Relaxed surfaces of ZrZnPt (Pnma)

Miller indices refer to the conventional cell with roughly a = 6.6 Å, b = 4.2 Å, c = 7.5 Å. A slab's termination, or an adsorbate's site, needn't be the most stable one. Unless it was free, the lattice is the bulk crystal's, which may come from another functional.

A (210) slab (16 Pt, 16 Zn and 16 Zr atoms), relaxed in r2SCAN:
48
Lattice="7.6006 0 0 0 10.6688 0 0 0 23.9503" pbc="T T F"
Pt 4.706 0.281 7.639
Pt 6.695 5.615 7.639
Zr 6.153 2.863 7.846
Zr 5.248 8.198 7.846
Zn 4.17 5.128 7.91
Zn 7.231 10.462 7.91
Zn 3.219 2.392 8.048
Zn 0.582 7.726 8.048
Zr 1.418 4.758 8.675
Zr 2.383 10.093 8.675
Pt 0.838 1.93 8.765
Pt 2.962 7.265 8.765
Pt 4.643 3.525 10.024
Pt 6.758 8.859 10.024
Zr 5.24 0.77 10.145
Zr 6.161 6.104 10.145
Zn 7.112 3.077 10.638
Zn 4.289 8.412 10.638
Zn 0.498 0.255 10.812
Zn 3.302 5.589 10.812
Zr 2.35 2.634 11.234
Zr 1.45 7.968 11.234
Pt 0.803 5.246 11.264
Pt 2.997 10.58 11.264
Pt 6.798 1.46 12.686
Zr 5.25 4.072 12.716
Pt 4.603 6.795 12.686
Zr 6.15 9.406 12.716
Zn 4.299 1.116 13.139
Zn 7.102 6.451 13.139
Zn 0.489 3.629 13.312
Zn 3.311 8.963 13.312
Zr 1.439 0.602 13.806
Zr 2.361 5.936 13.806
Pt 2.958 3.181 13.926
Pt 0.843 8.516 13.926
Pt 6.763 4.776 15.185
Pt 4.638 10.11 15.185
Zr 6.183 1.947 15.275
Zr 5.218 7.282 15.275
Zn 4.382 4.314 15.903
Zn 7.019 9.648 15.903
Zn 3.431 1.578 16.04
Zn 0.37 6.913 16.04
Zr 1.448 3.842 16.104
Zr 2.353 9.177 16.104
Pt 0.906 1.09 16.311
Pt 2.894 6.425 16.311

A (210) slab with H added as an adsorbate (1 H, 16 Pt, 16 Zn and 16 Zr atoms), relaxed in r2SCAN with the first 24 atoms held:
49
Lattice="7.6006 0 0 0 10.6688 0 0 0 23.9503" pbc="T T F"
Pt 4.706 0.281 6.389
Pt 6.695 5.615 6.389
Zr 6.153 2.863 6.596
Zr 5.248 8.198 6.596
Zn 4.17 5.128 6.66
Zn 7.231 10.462 6.66
Zn 3.219 2.392 6.798
Zn 0.582 7.726 6.798
Zr 1.418 4.758 7.425
Zr 2.383 10.093 7.425
Pt 0.838 1.93 7.515
Pt 2.962 7.265 7.515
Pt 4.643 3.525 8.774
Pt 6.758 8.859 8.774
Zr 5.24 0.77 8.895
Zr 6.161 6.104 8.895
Zn 7.112 3.077 9.388
Zn 4.289 8.412 9.388
Zn 0.498 0.255 9.562
Zn 3.302 5.589 9.562
Zr 2.35 2.634 9.984
Pt 0.803 5.246 10.014
Zr 1.45 7.968 9.984
Pt 2.997 10.58 10.014
Pt 4.613 6.797 11.432
Pt 6.797 1.459 11.453
Zr 5.255 4.07 11.456
Zr 6.177 9.405 11.471
Zn 4.299 1.115 11.886
Zn 7.109 6.455 11.888
Zn 0.487 3.627 12.075
Zn 3.331 8.971 12.054
Zr 1.449 0.599 12.549
Zr 2.369 5.928 12.541
Pt 2.965 3.181 12.677
Pt 0.869 8.509 12.676
Pt 6.743 4.805 13.924
Pt 4.674 10.123 13.916
Zr 5.198 7.287 14.023
Zr 6.178 1.957 14.07
Zn 4.356 4.323 14.637
Zn 7.036 9.637 14.649
Zn 3.419 1.562 14.777
Zn 0.367 6.938 14.786
Zr 2.362 9.28 14.85
Zr 1.402 3.827 14.859
Pt 2.865 6.423 15.048
Pt 0.914 1.056 15.122
H 0.003 2.405 15.834

A (210) slab with H added as an adsorbate (1 H, 16 Pt, 16 Zn and 16 Zr atoms), relaxed in r2SCAN with the first 24 atoms held:
49
Lattice="7.6006 0 0 0 10.6688 0 0 0 23.9503" pbc="T T F"
Pt 4.706 0.281 6.389
Pt 6.695 5.615 6.389
Zr 6.153 2.863 6.596
Zr 5.248 8.198 6.596
Zn 4.17 5.128 6.66
Zn 7.231 10.462 6.66
Zn 3.219 2.392 6.798
Zn 0.582 7.726 6.798
Zr 1.418 4.758 7.425
Zr 2.383 10.093 7.425
Pt 0.838 1.93 7.515
Pt 2.962 7.265 7.515
Pt 4.643 3.525 8.774
Pt 6.758 8.859 8.774
Zr 5.24 0.77 8.895
Zr 6.161 6.104 8.895
Zn 7.112 3.077 9.388
Zn 4.289 8.412 9.388
Zn 0.498 0.255 9.562
Zn 3.302 5.589 9.562
Zr 2.35 2.634 9.984
Pt 0.803 5.246 10.014
Zr 1.45 7.968 9.984
Pt 2.997 10.58 10.014
Pt 6.797 1.464 11.438
Pt 4.602 6.794 11.432
Zr 5.237 4.07 11.454
Zr 6.147 9.405 11.462
Zn 4.292 1.117 11.893
Zn 7.097 6.438 11.89
Zn 0.485 3.64 12.066
Zn 3.315 8.966 12.051
Zr 1.438 0.592 12.561
Zr 2.367 5.958 12.586
Pt 2.948 3.19 12.686
Pt 0.839 8.504 12.663
Pt 6.749 4.782 13.933
Pt 4.623 10.109 13.941
Zr 6.18 1.933 14.019
Zr 5.167 7.291 14.033
Zn 4.385 4.307 14.615
Zn 7.02 9.627 14.648
Zn 3.405 1.577 14.763
Zn 0.328 6.921 14.781
Zr 2.365 9.088 14.844
Zr 1.408 3.873 14.915
Pt 0.889 1.079 15.058
Pt 2.851 6.366 15.166
H 2.22 5.183 16.334

A (210) slab with H added as an adsorbate (1 H, 16 Pt, 16 Zn and 16 Zr atoms), relaxed in r2SCAN with the first 24 atoms held:
49
Lattice="7.6006 0 0 0 10.6688 0 0 0 23.9503" pbc="T T F"
Pt 4.706 0.281 6.389
Pt 6.695 5.615 6.389
Zr 6.153 2.863 6.596
Zr 5.248 8.198 6.596
Zn 4.17 5.128 6.66
Zn 7.231 10.462 6.66
Zn 3.219 2.392 6.798
Zn 0.582 7.726 6.798
Zr 1.418 4.758 7.425
Zr 2.383 10.093 7.425
Pt 0.838 1.93 7.515
Pt 2.962 7.265 7.515
Pt 4.643 3.525 8.774
Pt 6.758 8.859 8.774
Zr 5.24 0.77 8.895
Zr 6.161 6.104 8.895
Zn 7.112 3.077 9.388
Zn 4.289 8.412 9.388
Zn 0.498 0.255 9.562
Zn 3.302 5.589 9.562
Zr 2.35 2.634 9.984
Pt 0.803 5.246 10.014
Zr 1.45 7.968 9.984
Pt 2.997 10.58 10.014
Pt 6.793 1.452 11.437
Pt 4.618 6.801 11.439
Zr 5.246 4.076 11.457
Zr 6.167 9.393 11.48
Zn 4.292 1.124 11.873
Zn 7.103 6.456 11.914
Zn 0.486 3.621 12.047
Zn 3.318 8.958 12.052
Zr 1.431 0.597 12.563
Zr 2.353 5.938 12.55
Pt 2.952 3.186 12.662
Pt 0.857 8.524 12.701
Pt 6.745 4.734 13.92
Pt 4.638 10.146 13.907
Zr 6.168 1.949 14.021
Zr 5.207 7.278 14.094
Zn 4.36 4.33 14.65
Zn 6.993 9.653 14.65
Zn 3.416 1.598 14.799
Zr 1.443 3.82 14.844
Zn 0.35 6.848 14.793
Zr 2.406 9.219 14.849
Pt 2.856 6.436 15.049
Pt 0.898 1.066 15.073
H 6.638 7.871 15.444

A (210) slab with O added as an adsorbate (1 O, 16 Pt, 16 Zn and 16 Zr atoms), relaxed in r2SCAN with the first 24 atoms held:
49
Lattice="7.6006 0 0 0 10.6688 0 0 0 23.9503" pbc="T T F"
Pt 4.706 0.281 6.389
Pt 6.695 5.615 6.389
Zr 6.153 2.863 6.596
Zr 5.248 8.198 6.596
Zn 4.17 5.128 6.66
Zn 7.231 10.462 6.66
Zn 3.219 2.392 6.798
Zn 0.582 7.726 6.798
Zr 1.418 4.758 7.425
Zr 2.383 10.093 7.425
Pt 0.838 1.93 7.515
Pt 2.962 7.265 7.515
Pt 4.643 3.525 8.774
Pt 6.758 8.859 8.774
Zr 5.24 0.77 8.895
Zr 6.161 6.104 8.895
Zn 7.112 3.077 9.388
Zn 4.289 8.412 9.388
Zn 0.498 0.255 9.562
Zn 3.302 5.589 9.562
Zr 2.35 2.634 9.984
Pt 0.803 5.246 10.014
Zr 1.45 7.968 9.984
Pt 2.997 10.58 10.014
Pt 6.814 1.466 11.429
Zr 5.235 4.091 11.448
Pt 4.628 6.803 11.475
Zr 6.185 9.392 11.454
Zn 4.311 1.199 11.781
Zn 7.113 6.46 11.906
Zn 0.462 3.65 12.065
Zn 3.322 8.951 12.093
Zr 2.361 5.906 12.529
Zr 1.457 0.609 12.555
Pt 2.938 3.175 12.663
Pt 0.872 8.511 12.734
Pt 4.668 10.306 13.798
Pt 6.684 4.814 13.92
Zr 6.169 2.001 13.994
Zr 5.144 7.42 14.184
Zn 7.038 9.752 14.535
Zn 4.34 4.287 14.647
Zn 3.413 1.654 14.836
Zr 1.386 3.881 14.845
Zn 0.311 6.953 14.756
Zr 2.55 9.291 14.975
Pt 0.921 1.11 15.07
Pt 2.683 6.18 15.101
O 3.873 7.988 15.674

A (210) slab with O added as an adsorbate (1 O, 16 Pt, 16 Zn and 16 Zr atoms), relaxed in r2SCAN with the first 24 atoms held:
49
Lattice="7.6006 0 0 0 10.6688 0 0 0 23.9503" pbc="T T F"
Pt 4.706 0.281 6.389
Pt 6.695 5.615 6.389
Zr 6.153 2.863 6.596
Zr 5.248 8.198 6.596
Zn 4.17 5.128 6.66
Zn 7.231 10.462 6.66
Zn 3.219 2.392 6.798
Zn 0.582 7.726 6.798
Zr 1.418 4.758 7.425
Zr 2.383 10.093 7.425
Pt 0.838 1.93 7.515
Pt 2.962 7.265 7.515
Pt 4.643 3.525 8.774
Pt 6.758 8.859 8.774
Zr 5.24 0.77 8.895
Zr 6.161 6.104 8.895
Zn 7.112 3.077 9.388
Zn 4.289 8.412 9.388
Zn 0.498 0.255 9.562
Zn 3.302 5.589 9.562
Zr 2.35 2.634 9.984
Pt 0.803 5.246 10.014
Zr 1.45 7.968 9.984
Pt 2.997 10.58 10.014
Pt 6.804 1.458 11.437
Zr 5.264 4.075 11.445
Pt 4.641 6.805 11.423
Zr 6.168 9.392 11.49
Zn 4.3 1.166 11.826
Zn 7.119 6.466 11.923
Zn 0.517 3.619 12.032
Zn 3.33 8.946 12.041
Zr 1.436 0.597 12.57
Zr 2.381 5.965 12.589
Pt 2.976 3.197 12.658
Pt 0.872 8.531 12.726
Pt 4.63 10.212 13.84
Pt 6.779 4.717 13.888
Zr 6.186 1.968 14.023
Zr 5.299 7.284 14.234
Zn 4.396 4.327 14.653
Zn 6.973 9.717 14.697
Zn 3.448 1.625 14.829
Zr 1.481 3.795 14.838
Zr 2.45 9.226 14.834
Zn 0.433 6.735 14.922
Pt 0.926 1.073 15.079
Pt 2.909 6.437 15.082
O 6.587 7.904 15.548
